Relaxed structures from a DFT study of interstitial C at the Σ5 (310)[001] symmetric tilt grain boundary in fluorite CoSi2

They can include metastable forms and reference structures, such as a clean host or a free molecule. Learned potentials proposed many of the starting structures, and made any amorphous part.

A periodic cell (CCo58Si116), relaxed in r2SCAN with the first 30 atoms held:
175
Lattice="10.6311 0 0 0 8.4046 0 0 0 24.8159" pbc="T T T"
Co 2.725 0.786 0.029
Si 3.656 7.072 0.006
Co 8.019 0.847 0.064
Si 0.061 6.964 0.959
Si 1.296 2.67 1.147
Si 9.299 2.707 1.142
Si 6.72 2.503 1.173
Si 3.938 2.69 1.153
Co 5.468 6.508 1.215
Co 7.831 4.404 1.833
Si 4.041 0.046 1.969
Si 6.635 0.032 1.978
Si 9.235 0.237 1.963
Si 1.421 0.259 1.953
Co 2.629 4.325 1.968
Co 8.079 4.057 22.852
Si 1.355 8.123 22.975
Si 9.35 8.109 22.986
Si 1.401 2.174 23.518
Si 9.254 2.189 23.509
Co 5.449 6.568 23.541
Si 6.733 2.352 23.583
Si 3.936 2.537 23.591
Co 0.077 6.292 23.7
Co 10.608 3.738 24.37
Si 6.377 4.64 24.621
Co 4.04 4.792 24.641
Si 8.87 5.306 24.746
Si 1.798 5.151 24.792
Si 7.248 7.15 24.793
Co 5.316 1.774 2.719
Co 10.609 1.851 2.8
Si 1.357 5.991 2.815
Si 9.263 5.995 2.775
Si 3.979 5.963 2.871
Si 6.683 6.006 2.998
Si 9.243 3.529 3.607
Co 2.657 7.712 3.631
Si 1.341 3.505 3.658
Si 3.983 3.466 3.665
Si 6.623 3.476 3.651
Co 8.01 7.72 3.666
Co 10.6 5.183 4.442
Si 1.313 0.977 4.487
Si 4.003 0.973 4.486
Si 6.636 0.972 4.496
Si 9.315 0.998 4.503
Co 5.315 5.141 4.55
Co 2.654 2.634 5.336
Co 7.972 2.657 5.309
Si 1.319 6.854 5.315
Si 3.986 6.853 5.327
Si 9.307 6.861 5.348
Si 6.655 6.861 5.363
Si 1.316 4.342 6.137
Co 5.325 0.13 6.182
Co 10.62 0.134 6.165
Si 3.976 4.305 6.183
Si 6.68 4.336 6.198
Si 9.307 4.338 6.168
Si 1.321 1.805 7.019
Si 3.973 1.782 7.016
Si 6.679 1.799 7.04
Si 9.294 1.827 7.04
Co 2.651 6.005 7.002
Co 7.993 6.035 7.034
Co 5.35 3.48 7.84
Si 1.307 7.668 7.809
Si 4 7.668 7.838
Co 0.021 3.519 7.854
Si 6.65 7.696 7.883
Si 9.303 7.731 7.881
Si 4.008 5.156 8.639
Co 2.598 0.896 8.732
Si 6.69 5.144 8.686
Si 1.352 5.182 8.69
Si 9.336 5.205 8.687
Co 7.977 0.983 8.787
Si 3.959 2.624 9.375
Si 1.342 2.667 9.514
Si 6.631 2.71 9.629
Si 9.357 2.67 9.552
Co 5.327 6.802 9.598
Co 0.021 6.957 9.589
Si 3.978 0.058 10.287
Si 6.603 0.104 10.37
Co 2.779 4.267 10.367
Co 8.087 4.353 10.382
Si 1.292 0.18 10.484
Si 9.29 0.241 10.533
Co 5.09 1.844 11.138
Si 1.319 5.926 11.099
Si 9.168 6.22 11.115
Si 6.645 5.883 11.187
Si 3.922 6.027 11.151
Co 0.038 2.029 11.37
Si 1.615 3.569 12.176
Co 10.293 4.647 12.174
C 1.536 0.811 12.345
Si 8.735 3.066 12.256
Co 6.519 3.6 12.274
Si 4.194 3.75 12.254
Si 3.402 1.088 12.404
Si 6.887 1.331 12.418
Co 7.846 7.657 12.437
Co 2.551 7.377 12.46
Si 0.037 1.542 13.462
Co 5.067 1.886 13.616
Si 1.243 5.68 13.578
Si 6.644 5.698 13.552
Si 3.894 5.859 13.582
Si 9.19 5.924 13.603
Co 2.743 3.989 14.199
Co 8.052 4.085 14.322
Si 9.215 8.27 14.339
Si 1.44 8.13 14.375
Si 3.995 8.339 14.435
Si 6.567 8.36 14.387
Co 5.298 6.615 15.127
Si 1.344 2.451 15.245
Si 6.6 2.485 15.232
Co 0 6.627 15.214
Si 9.209 2.479 15.337
Si 3.918 2.428 15.419
Co 7.945 0.737 16.026
Si 1.353 4.914 16.032
Co 2.605 0.683 16.061
Si 3.975 4.927 16.051
Si 6.646 4.936 16.058
Si 9.279 4.946 16.077
Co 0.003 3.26 16.888
Si 1.308 7.417 16.948
Si 3.99 7.436 16.918
Si 6.612 7.449 16.893
Si 9.285 7.469 16.901
Co 5.307 3.281 16.956
Si 1.306 1.551 17.748
Si 6.628 1.569 17.747
Co 2.663 5.75 17.731
Co 7.945 5.79 17.738
Si 3.978 1.546 17.771
Si 9.284 1.565 17.751
Si 1.336 4.07 18.577
Si 3.976 4.086 18.631
Si 6.637 4.108 18.611
Si 9.272 4.077 18.557
Co 5.309 8.277 18.601
Co 10.612 8.284 18.59
Co 2.648 2.374 19.427
Co 7.953 2.402 19.435
Si 1.333 6.592 19.434
Si 9.29 6.596 19.423
Si 3.98 6.591 19.46
Si 6.647 6.608 19.47
Si 9.282 0.717 20.24
Co 10.606 4.888 20.227
Si 1.349 0.677 20.251
Si 4.001 0.725 20.305
Si 6.629 0.725 20.282
Co 5.305 4.909 20.337
Si 1.271 3.167 21.068
Si 3.921 3.25 21.109
Si 9.323 3.182 21.088
Si 6.681 3.257 21.124
Co 2.67 7.446 21.172
Co 8.019 7.474 21.163
Si 1.319 5.749 21.853
Si 6.732 5.714 21.902
Si 9.323 5.735 21.921
Co 10.628 1.371 21.962
Co 5.311 1.631 22.037
Si 3.95 5.666 22.062
Co 2.454 4.041 22.778
Si 4.026 8.32 22.786
Si 6.652 8.325 22.756

A periodic cell (CCo58Si116), relaxed in r2SCAN with the first 30 atoms held:
175
Lattice="10.6311 0 0 0 8.4046 0 0 0 24.8159" pbc="T T T"
Co 2.725 0.786 0.029
Si 3.656 7.072 0.006
Co 8.019 0.847 0.064
Si 0.061 6.964 0.959
Si 1.296 2.67 1.147
Si 9.299 2.707 1.142
Si 6.72 2.503 1.173
Si 3.938 2.69 1.153
Co 5.468 6.508 1.215
Co 7.831 4.404 1.833
Si 4.041 0.046 1.969
Si 6.635 0.032 1.978
Si 9.235 0.237 1.963
Si 1.421 0.259 1.953
Co 2.629 4.325 1.968
Co 8.079 4.057 22.852
Si 1.355 8.123 22.975
Si 9.35 8.109 22.986
Si 1.401 2.174 23.518
Si 9.254 2.189 23.509
Co 5.449 6.568 23.541
Si 6.733 2.352 23.583
Si 3.936 2.537 23.591
Co 0.077 6.292 23.7
Co 10.608 3.738 24.37
Si 6.377 4.64 24.621
Co 4.04 4.792 24.641
Si 8.87 5.306 24.746
Si 1.798 5.151 24.792
Si 7.248 7.15 24.793
Co 5.314 1.777 2.715
Co 10.605 1.854 2.8
Si 1.355 5.992 2.813
Si 9.257 6 2.774
Si 3.973 5.969 2.871
Si 6.677 6.006 3.001
Si 9.235 3.531 3.611
Co 2.651 7.716 3.629
Si 1.336 3.51 3.658
Si 3.982 3.472 3.665
Si 6.612 3.483 3.652
Co 8.001 7.726 3.667
Co 10.595 5.194 4.436
Si 1.306 0.985 4.49
Si 3.989 0.987 4.479
Si 6.626 0.981 4.492
Si 9.309 1.003 4.503
Co 5.301 5.147 4.556
Co 2.655 2.646 5.336
Co 7.951 2.666 5.316
Si 1.314 6.866 5.316
Si 3.971 6.859 5.332
Si 9.301 6.875 5.342
Si 6.635 6.875 5.36
Si 1.314 4.355 6.129
Si 9.288 4.353 6.147
Co 10.62 0.145 6.174
Co 5.298 0.156 6.166
Si 3.964 4.317 6.203
Si 6.643 4.333 6.213
Si 1.313 1.829 7.014
Si 6.637 1.825 7.044
Si 9.28 1.834 7.021
Co 2.634 6.016 7.016
Co 7.976 6.036 7.02
Si 3.962 1.815 7.052
Co 0.003 3.536 7.822
Si 1.316 7.707 7.825
Si 3.96 7.707 7.823
Si 6.634 7.714 7.84
Co 5.31 3.504 7.904
Si 9.275 7.739 7.851
Co 2.591 0.949 8.748
Si 1.304 5.22 8.69
Si 3.932 5.151 8.693
Si 6.687 5.153 8.688
Si 9.331 5.24 8.672
Co 7.954 0.98 8.764
Si 1.288 2.681 9.52
Si 3.919 2.69 9.499
Si 9.294 2.682 9.46
Co 5.3 6.816 9.502
Co 10.628 7.018 9.558
Si 6.631 2.734 9.659
Si 3.959 0.053 10.31
Si 6.58 0.08 10.326
Co 8.114 4.388 10.393
Co 2.582 4.331 10.473
Si 1.273 0.274 10.551
Si 9.263 0.265 10.554
Co 5.159 1.76 11.135
Si 3.971 6.027 11.115
Si 6.66 5.981 11.121
Si 1.372 6.181 11.105
Si 9.243 6.208 11.119
Co 10.536 2.084 11.296
Co 0.02 4.632 11.959
Si 4.192 3.591 12.193
Co 6.6 3.464 12.262
C 5.336 5.195 12.33
Si 3.353 1.15 12.379
Si 6.938 1.23 12.401
Si 1.74 3.042 12.353
Si 8.822 3.247 12.394
Co 2.668 7.432 12.48
Co 7.902 7.545 12.457
Si 10.546 1.414 13.368
Si 1.337 5.661 13.545
Si 9.349 5.717 13.548
Co 5.141 1.809 13.62
Si 6.679 5.808 13.639
Si 3.986 5.859 13.652
Co 2.811 3.984 14.229
Co 7.976 4.11 14.369
Si 1.407 8.14 14.354
Si 9.203 8.126 14.372
Si 3.998 8.326 14.408
Si 6.576 8.339 14.409
Si 1.367 2.392 15.175
Si 9.261 2.424 15.214
Co 0.031 6.537 15.209
Si 6.628 2.447 15.256
Co 5.317 6.651 15.252
Si 3.967 2.39 15.41
Co 7.975 0.7 16.035
Si 1.403 4.864 16.019
Co 2.619 0.672 16.07
Si 4.019 4.907 16.076
Si 6.641 4.922 16.101
Si 9.282 4.897 16.07
Co 0.03 3.209 16.836
Si 1.323 7.387 16.912
Si 9.315 7.413 16.894
Co 5.324 3.243 16.98
Si 3.983 7.438 16.962
Si 6.655 7.441 16.952
Si 9.31 1.542 17.726
Co 2.675 5.725 17.735
Si 1.326 1.532 17.75
Si 3.987 1.525 17.78
Si 6.652 1.54 17.753
Co 7.975 5.755 17.763
Si 9.308 4.037 18.536
Si 1.338 4.042 18.555
Si 3.986 4.064 18.637
Si 6.658 4.083 18.627
Co 0.006 8.259 18.57
Co 5.322 8.266 18.634
Co 2.653 2.361 19.435
Co 7.984 2.38 19.43
Si 1.347 6.575 19.428
Si 9.31 6.585 19.43
Si 3.985 6.577 19.472
Si 6.662 6.59 19.477
Si 1.349 0.662 20.25
Si 9.31 0.695 20.225
Co 10.618 4.87 20.217
Si 4.005 0.716 20.314
Si 6.645 0.721 20.293
Co 5.314 4.893 20.337
Si 1.278 3.156 21.068
Si 3.923 3.243 21.113
Si 6.697 3.242 21.117
Si 9.332 3.172 21.088
Co 2.67 7.438 21.177
Co 8.031 7.468 21.164
Si 1.319 5.742 21.849
Si 6.735 5.709 21.902
Si 9.334 5.725 21.915
Co 10.63 1.368 21.962
Co 5.316 1.628 22.04
Si 3.958 5.66 22.06
Co 2.455 4.04 22.777
Si 4.028 8.317 22.785
Si 6.658 8.32 22.756

A periodic cell (CCo58Si116), relaxed in r2SCAN with the first 30 atoms held:
175
Lattice="10.6311 0 0 0 8.4046 0 0 0 24.8159" pbc="T T T"
Co 2.725 0.786 0.029
Si 3.656 7.072 0.006
Co 8.019 0.847 0.064
Si 0.061 6.964 0.959
Si 1.296 2.67 1.147
Si 9.299 2.707 1.142
Si 6.72 2.503 1.173
Si 3.938 2.69 1.153
Co 5.468 6.508 1.215
Co 7.831 4.404 1.833
Si 4.041 0.046 1.969
Si 6.635 0.032 1.978
Si 9.235 0.237 1.963
Si 1.421 0.259 1.953
Co 2.629 4.325 1.968
Co 8.079 4.057 22.852
Si 1.355 8.123 22.975
Si 9.35 8.109 22.986
Si 1.401 2.174 23.518
Si 9.254 2.189 23.509
Co 5.449 6.568 23.541
Si 6.733 2.352 23.583
Si 3.936 2.537 23.591
Co 0.077 6.292 23.7
Co 10.608 3.738 24.37
Si 6.377 4.64 24.621
Co 4.04 4.792 24.641
Si 8.87 5.306 24.746
Si 1.798 5.151 24.792
Si 7.248 7.15 24.793
Co 5.316 1.774 2.717
Co 10.609 1.853 2.8
Si 1.36 5.997 2.809
Si 9.259 6 2.768
Si 3.976 5.968 2.867
Si 6.684 6.008 2.997
Si 6.619 3.48 3.646
Si 9.243 3.533 3.606
Co 2.658 7.717 3.625
Si 1.338 3.51 3.653
Si 3.989 3.473 3.659
Co 8.008 7.723 3.668
Co 10.6 5.196 4.428
Si 1.319 0.984 4.484
Si 4.002 0.979 4.486
Si 6.63 0.975 4.495
Si 9.311 1.002 4.497
Co 5.311 5.148 4.546
Co 2.662 2.648 5.33
Co 7.963 2.662 5.304
Si 1.322 6.865 5.311
Si 3.987 6.864 5.322
Si 9.306 6.866 5.349
Si 6.648 6.869 5.362
Si 1.324 4.363 6.119
Si 9.299 4.352 6.144
Co 5.316 0.137 6.186
Co 10.623 0.141 6.163
Si 3.976 4.318 6.189
Si 6.673 4.343 6.19
Si 1.32 1.815 6.983
Si 3.977 1.803 7.026
Si 6.666 1.804 7.033
Si 9.287 1.829 7.011
Co 2.659 6.033 7.001
Co 7.982 6.036 7.032
Co 0.017 3.537 7.815
Co 5.358 3.497 7.849
Si 1.317 7.707 7.826
Si 3.992 7.693 7.856
Si 6.633 7.691 7.884
Si 9.296 7.733 7.861
Si 1.33 5.234 8.634
Co 2.597 0.945 8.732
Si 4.002 5.168 8.652
Si 6.691 5.158 8.698
Si 9.334 5.222 8.681
Co 7.964 0.966 8.765
Si 3.978 2.645 9.403
Si 9.283 2.674 9.426
Si 1.298 2.676 9.455
Si 6.636 2.717 9.63
Co 5.32 6.81 9.624
Co 0.011 6.977 9.571
Si 3.959 0.083 10.319
Si 6.601 0.107 10.371
Co 2.745 4.29 10.356
Co 8.112 4.343 10.384
Si 1.286 0.235 10.549
Si 9.303 0.265 10.54
Si 1.331 5.995 11.093
Si 9.194 6.211 11.119
Co 5.13 1.855 11.159
C 1.172 3.674 11.182
Si 6.67 5.878 11.192
Si 3.908 6.027 11.166
Co 10.549 2.152 11.306
Co 10.415 4.611 12.071
Co 6.549 3.602 12.282
Si 4.286 3.786 12.334
Si 3.388 1.133 12.397
Si 6.936 1.312 12.417
Si 8.726 3.148 12.381
Co 2.544 7.452 12.44
Co 7.884 7.629 12.44
Si 1.82 2.841 12.706
Si 10.51 1.385 13.363
Co 5.161 1.831 13.646
Si 1.26 5.698 13.573
Si 6.648 5.698 13.571
Si 9.225 5.835 13.602
Si 3.868 5.906 13.597
Co 2.756 4.056 14.312
Co 7.999 4.082 14.386
Si 1.366 8.148 14.361
Si 9.152 8.164 14.405
Si 3.972 8.35 14.416
Si 6.558 8.359 14.4
Co 5.295 6.623 15.141
Si 1.353 2.408 15.233
Si 9.243 2.397 15.24
Co 10.611 6.573 15.242
Si 6.629 2.442 15.287
Si 3.942 2.412 15.417
Co 2.6 0.681 16.067
Co 7.941 0.694 16.068
Si 1.359 4.901 16.059
Si 3.995 4.934 16.098
Si 6.628 4.931 16.085
Si 9.27 4.898 16.086
Co 0.01 3.21 16.853
Si 1.303 7.405 16.93
Si 3.985 7.431 16.926
Si 6.606 7.425 16.918
Si 9.285 7.426 16.933
Co 5.31 3.262 16.978
Si 9.287 1.544 17.744
Si 1.314 1.531 17.77
Si 3.972 1.533 17.776
Si 6.628 1.548 17.765
Co 2.662 5.751 17.756
Co 7.944 5.757 17.759
Si 9.285 4.045 18.549
Si 1.329 4.05 18.561
Si 3.972 4.077 18.64
Si 6.64 4.086 18.632
Co 5.301 8.262 18.616
Co 10.619 8.266 18.596
Co 2.647 2.368 19.436
Co 7.964 2.383 19.441
Si 1.331 6.583 19.442
Si 9.29 6.582 19.432
Si 3.979 6.582 19.479
Si 6.646 6.595 19.477
Si 9.29 0.702 20.241
Co 10.607 4.872 20.22
Si 1.35 0.667 20.259
Si 3.998 0.718 20.312
Si 6.628 0.715 20.288
Co 5.305 4.896 20.342
Si 1.272 3.16 21.072
Si 3.917 3.244 21.114
Si 6.686 3.246 21.126
Si 9.325 3.173 21.091
Co 2.667 7.44 21.183
Co 8.019 7.467 21.166
Si 1.313 5.742 21.852
Si 6.73 5.708 21.904
Si 9.328 5.728 21.92
Co 10.628 1.369 21.964
Co 5.312 1.628 22.04
Si 3.952 5.662 22.065
Co 2.452 4.04 22.781
Si 4.028 8.317 22.788
Si 6.654 8.322 22.758

A periodic cell (CCo58Si116), relaxed in r2SCAN with the first 30 atoms held:
175
Lattice="10.6311 0 0 0 8.4046 0 0 0 24.8159" pbc="T T T"
Co 2.725 0.786 0.029
Si 3.656 7.072 0.006
Co 8.019 0.847 0.064
Si 0.061 6.964 0.959
Si 1.296 2.67 1.147
Si 9.299 2.707 1.142
Si 6.72 2.503 1.173
Si 3.938 2.69 1.153
Co 5.468 6.508 1.215
Co 7.831 4.404 1.833
Si 4.041 0.046 1.969
Si 6.635 0.032 1.978
Si 9.235 0.237 1.963
Si 1.421 0.259 1.953
Co 2.629 4.325 1.968
Co 8.079 4.057 22.852
Si 1.355 8.123 22.975
Si 9.35 8.109 22.986
Si 1.401 2.174 23.518
Si 9.254 2.189 23.509
Co 5.449 6.568 23.541
Si 6.733 2.352 23.583
Si 3.936 2.537 23.591
Co 0.077 6.292 23.7
Co 10.608 3.738 24.37
Si 6.377 4.64 24.621
Co 4.04 4.792 24.641
Si 8.87 5.306 24.746
Si 1.798 5.151 24.792
Si 7.248 7.15 24.793
Co 5.312 1.776 2.712
Co 10.603 1.858 2.797
Si 1.355 5.998 2.806
Si 9.252 6.007 2.763
Si 3.965 5.975 2.862
Si 6.683 6.012 2.995
Si 1.327 3.52 3.646
Si 6.602 3.49 3.639
Si 9.232 3.54 3.603
Co 2.651 7.722 3.626
Si 3.984 3.479 3.654
Co 7.996 7.732 3.661
Co 10.589 5.206 4.427
Si 1.312 0.996 4.476
Si 3.988 0.99 4.477
Si 6.619 0.985 4.49
Si 9.289 1.02 4.487
Co 5.297 5.158 4.537
Co 2.658 2.664 5.317
Co 7.933 2.681 5.302
Si 1.306 6.878 5.304
Si 3.974 6.871 5.324
Si 6.619 6.887 5.347
Si 9.288 6.882 5.335
Co 10.603 0.159 6.143
Si 1.322 4.38 6.106
Si 9.254 4.384 6.12
Co 5.298 0.158 6.175
Si 3.961 4.342 6.189
Si 6.629 4.35 6.204
Si 1.307 1.84 6.965
Si 3.98 1.846 7.018
Si 6.618 1.847 7.035
Si 9.255 1.836 6.99
Co 2.641 6.042 7.006
Co 7.936 6.063 7.009
Co 10.617 3.554 7.757
Si 1.306 7.73 7.782
Si 3.985 7.698 7.841
Si 9.246 7.761 7.818
Co 5.301 3.545 7.895
Si 6.584 7.705 7.891
Si 1.274 5.254 8.645
Si 9.317 5.257 8.629
Co 2.626 0.975 8.679
Co 7.908 0.981 8.749
Si 3.922 5.188 8.706
Si 6.666 5.197 8.7
Si 1.335 2.736 9.383
Si 9.243 2.693 9.361
Si 3.914 2.721 9.48
Co 10.587 7.02 9.505
Si 6.622 2.767 9.633
Co 5.268 6.813 9.66
Si 3.966 0.153 10.271
Si 1.186 0.294 10.259
Co 8.137 4.39 10.349
Si 6.594 0.108 10.388
Co 2.529 4.372 10.433
Si 9.242 0.305 10.531
Co 10.58 2.185 11.103
Si 1.295 6.214 11.11
Si 9.212 6.245 11.108
Co 5.166 1.837 11.154
Si 6.68 5.901 11.191
Si 3.811 6.123 11.209
Co 10.573 4.665 12.012
Co 6.546 3.653 12.222
Si 4.199 3.755 12.21
Si 8.803 3.208 12.29
Si 1.73 3.302 12.328
Si 3.472 1.179 12.444
Si 7.006 1.363 12.43
Co 7.98 7.661 12.489
Si 0.977 1.024 12.589
Co 2.392 7.624 12.608
Si 1.268 5.663 13.606
Si 6.731 5.665 13.572
Si 9.312 5.769 13.582
Si 3.854 5.898 13.597
Co 5.182 1.871 13.653
C 0.119 1.169 14.223
Co 2.749 3.957 14.283
Co 8.076 3.969 14.345
Si 9.313 8.203 14.43
Si 6.621 8.334 14.38
Si 4.026 8.347 14.472
Si 1.358 8.106 14.657
Co 5.333 6.583 15.111
Si 9.376 2.308 15.218
Si 1.379 2.311 15.322
Si 6.669 2.41 15.308
Co -0.001 6.479 15.287
Si 3.975 2.373 15.447
Co 7.984 0.673 16.052
Si 1.401 4.836 16.072
Si 9.277 4.829 16.093
Si 4.022 4.892 16.071
Si 6.675 4.891 16.054
Co 2.711 0.635 16.18
Co 0.037 3.186 16.891
Si 6.642 7.4 16.9
Si 9.305 7.399 16.932
Co 5.348 3.251 16.985
Si 1.339 7.355 17
Si 4.059 7.368 16.951
Si 9.316 1.517 17.745
Si 1.34 1.502 17.796
Si 4.042 1.528 17.831
Si 6.667 1.522 17.762
Co 2.705 5.709 17.761
Co 7.958 5.734 17.755
Si 1.355 4.029 18.588
Si 4.001 4.044 18.648
Si 9.306 4.029 18.558
Si 6.668 4.065 18.64
Co 0.004 8.239 18.614
Co 5.354 8.234 18.629
Co 7.987 2.364 19.444
Si 9.3 6.56 19.439
Co 2.668 2.347 19.459
Si 1.36 6.556 19.457
Si 4.007 6.562 19.491
Si 6.674 6.567 19.485
Co 10.624 4.863 20.232
Si 1.362 0.65 20.281
Si 4.027 0.694 20.316
Si 6.651 0.704 20.301
Si 9.305 0.683 20.252
Co 5.326 4.872 20.346
Si 1.283 3.15 21.079
Si 3.931 3.234 21.127
Si 6.705 3.23 21.128
Si 9.336 3.166 21.095
Co 2.685 7.427 21.186
Co 8.028 7.453 21.172
Si 1.325 5.738 21.864
Si 6.733 5.701 21.911
Si 9.336 5.721 21.922
Co 0.001 1.368 21.97
Co 5.321 1.62 22.044
Si 3.969 5.65 22.064
Co 2.461 4.037 22.784
Si 4.031 8.317 22.793
Si 6.662 8.316 22.759

A periodic cell (CCo58Si116), relaxed in r2SCAN with the first 30 atoms held:
175
Lattice="10.6311 0 0 0 8.4046 0 0 0 24.8159" pbc="T T T"
Co 2.725 0.786 0.029
Si 3.656 7.072 0.006
Co 8.019 0.847 0.064
Si 0.061 6.964 0.959
Si 1.296 2.67 1.147
Si 9.299 2.707 1.142
Si 6.72 2.503 1.173
Si 3.938 2.69 1.153
Co 5.468 6.508 1.215
Co 7.831 4.404 1.833
Si 4.041 0.046 1.969
Si 6.635 0.032 1.978
Si 9.235 0.237 1.963
Si 1.421 0.259 1.953
Co 2.629 4.325 1.968
Co 8.079 4.057 22.852
Si 1.355 8.123 22.975
Si 9.35 8.109 22.986
Si 1.401 2.174 23.518
Si 9.254 2.189 23.509
Co 5.449 6.568 23.541
Si 6.733 2.352 23.583
Si 3.936 2.537 23.591
Co 0.077 6.292 23.7
Co 10.608 3.738 24.37
Si 6.377 4.64 24.621
Co 4.04 4.792 24.641
Si 8.87 5.306 24.746
Si 1.798 5.151 24.792
Si 7.248 7.15 24.793
Co 5.314 1.775 2.723
Co 10.605 1.854 2.803
Si 1.349 5.986 2.824
Si 9.265 5.994 2.784
Si 3.97 5.969 2.867
Si 6.681 6.005 2.996
Si 9.237 3.529 3.614
Co 2.646 7.715 3.629
Si 1.336 3.508 3.66
Si 3.974 3.465 3.668
Si 6.621 3.476 3.655
Co 8.006 7.724 3.664
Si 1.307 0.98 4.491
Si 3.988 0.983 4.49
Si 6.63 0.977 4.5
Si 9.312 0.996 4.506
Co 5.301 5.141 4.544
Co 10.597 5.179 4.465
Co 2.637 2.645 5.347
Co 7.97 2.661 5.328
Si 1.314 6.865 5.326
Si 3.976 6.859 5.32
Si 6.629 6.875 5.343
Si 9.305 6.876 5.345
Co 5.304 0.138 6.178
Co 10.621 0.154 6.185
Si 1.3 4.339 6.171
Si 3.965 4.312 6.19
Si 6.645 4.327 6.196
Si 9.3 4.339 6.18
Si 1.311 1.826 7.037
Si 3.965 1.796 7.038
Si 6.644 1.806 7.044
Si 9.282 1.829 7.048
Co 2.656 6.02 7.005
Co 7.953 6.043 6.994
Si 1.306 7.692 7.842
Si 3.998 7.67 7.85
Co 0.002 3.534 7.948
Co 5.315 3.494 7.869
Si 6.605 7.678 7.877
Si 9.283 7.723 7.86
Si 9.268 5.245 8.62
Co 2.623 0.902 8.727
Si 3.955 5.141 8.686
Si 1.374 5.212 8.66
Si 6.657 5.163 8.664
Co 7.937 0.932 8.764
Si 1.357 2.596 9.536
Si 9.244 2.601 9.507
Si 3.945 2.654 9.455
Co 10.627 6.886 9.545
Si 6.636 2.719 9.613
Co 5.295 6.781 9.612
Si 3.969 0.071 10.337
Co 8.09 4.387 10.322
Si 6.596 0.064 10.379
Co 2.625 4.295 10.429
Si 1.29 0.185 10.512
Si 9.275 0.21 10.53
Co 10.628 4.399 10.479
Co 5.195 1.816 11.137
Si 1.378 6.147 11.149
Si 9.196 6.219 11.147
Si 6.65 5.864 11.182
Si 3.922 6.01 11.171
Co 10.584 1.988 11.257
Si 8.903 3.291 12.238
Si 4.275 3.748 12.225
Si 1.816 2.974 12.261
Co 6.61 3.588 12.251
C 10.579 5.365 12.275
Si 3.392 1.195 12.385
Si 6.992 1.321 12.408
Co 2.64 7.473 12.486
Co 7.87 7.599 12.459
Si 10.592 1.461 13.359
Co 5.175 1.858 13.612
Si 1.312 5.742 13.608
Si 6.675 5.696 13.556
Si 9.284 5.838 13.625
Si 3.927 5.865 13.588
Co 2.707 4.011 14.192
Co 8.074 4.078 14.298
Si 1.411 8.208 14.362
Si 9.191 8.219 14.363
Si 4.001 8.358 14.4
Si 6.58 8.365 14.392
Co 5.321 6.614 15.132
Si 1.357 2.408 15.198
Si 9.298 2.419 15.23
Si 6.662 2.468 15.24
Co 0.013 6.614 15.235
Si 3.945 2.423 15.376
Co 7.963 0.721 16.049
Si 1.362 4.891 16.035
Si 3.986 4.924 16.039
Si 6.674 4.929 16.048
Co 2.643 0.696 16.079
Si 9.309 4.904 16.058
Co 0.03 3.223 16.87
Co 5.324 3.279 16.931
Si 1.333 7.428 16.928
Si 4.013 7.432 16.911
Si 6.631 7.433 16.895
Si 9.299 7.449 16.915
Si 6.64 1.566 17.745
Si 9.305 1.554 17.736
Co 2.678 5.747 17.721
Co 7.97 5.762 17.733
Si 1.333 1.54 17.756
Si 4.003 1.551 17.765
Si 9.298 4.054 18.546
Si 1.35 4.06 18.565
Si 3.992 4.079 18.616
Si 6.65 4.094 18.605
Co 0.004 8.274 18.589
Co 5.326 8.269 18.602
Co 2.667 2.375 19.43
Co 7.97 2.394 19.429
Si 1.348 6.583 19.426
Si 9.304 6.588 19.42
Si 3.99 6.588 19.458
Si 6.664 6.596 19.459
Si 9.296 0.71 20.227
Co 10.619 4.879 20.22
Si 1.362 0.677 20.251
Si 4.014 0.719 20.3
Si 6.639 0.722 20.281
Co 5.315 4.901 20.324
Si 1.281 3.161 21.065
Si 9.331 3.179 21.086
Si 3.929 3.25 21.11
Si 6.692 3.25 21.117
Co 2.676 7.443 21.171
Co 8.028 7.471 21.158
Si 1.324 5.749 21.851
Si 6.732 5.712 21.896
Si 9.33 5.729 21.915
Co -0.001 1.368 21.96
Co 5.317 1.629 22.036
Si 3.962 5.664 22.053
Co 2.458 4.042 22.777
Si 4.03 8.318 22.782
Si 6.658 8.32 22.752
